Relaxed crystal structures

FeSbO3 (Pnma), relaxed in r2SCAN+U:
{"group": "Pnma", "cell": {"a": 5.79, "b": 7.689, "c": 5.293}, "sites": [["Sb", "4c", 0.0236, 0.25, 0.4881], ["Fe", "4a", 0, 0, 0], ["O", "4c", 0.4705, 0.25, 0.6278], ["O", "8d", 0.1893, 0.5536, 0.6642]]}

TlFeO3 (Pnma), relaxed in r2SCAN+U:
{"group": "Pnma", "cell": {"a": 5.479, "b": 7.826, "c": 5.338}, "sites": [["Tl", "4c", 0.0504, 0.25, 0.4832], ["Fe", "4a", 0, 0, 0], ["O", "4c", 0.4467, 0.25, 0.6125], ["O", "8d", 0.1986, 0.5608, 0.6955]]}

YFeO3 (Pnma), relaxed in r2SCAN+U:
{"group": "Pnma", "cell": {"a": 5.602, "b": 7.628, "c": 5.286}, "sites": [["Y", "4c", 0.0687, 0.25, 0.4811], ["Fe", "4a", 0, 0, 0], ["O", "4c", 0.4589, 0.25, 0.6128], ["O", "8d", 0.1958, 0.558, 0.6929]]}

FeAsO3 (Pnma), relaxed in r2SCAN+U:
{"group": "Pnma", "cell": {"a": 5.805, "b": 7.516, "c": 5.006}, "sites": [["As", "4c", -0.0047, 0.25, 0.4808], ["Fe", "4a", 0, 0, 0], ["O", "4c", 0.4496, 0.25, 0.6597], ["O", "8d", 0.1866, 0.5686, 0.6451]]}

FeAsO3 (Pnma), relaxed in HSE06:
{"group": "Pnma", "cell": {"a": 5.783, "b": 7.479, "c": 5.004}, "sites": [["As", "4c", -0.0046, 0.25, 0.481], ["Fe", "4a", 0, 0, 0], ["O", "4c", 0.4501, 0.25, 0.66], ["O", "8d", 0.1874, 0.5685, 0.6442]]}
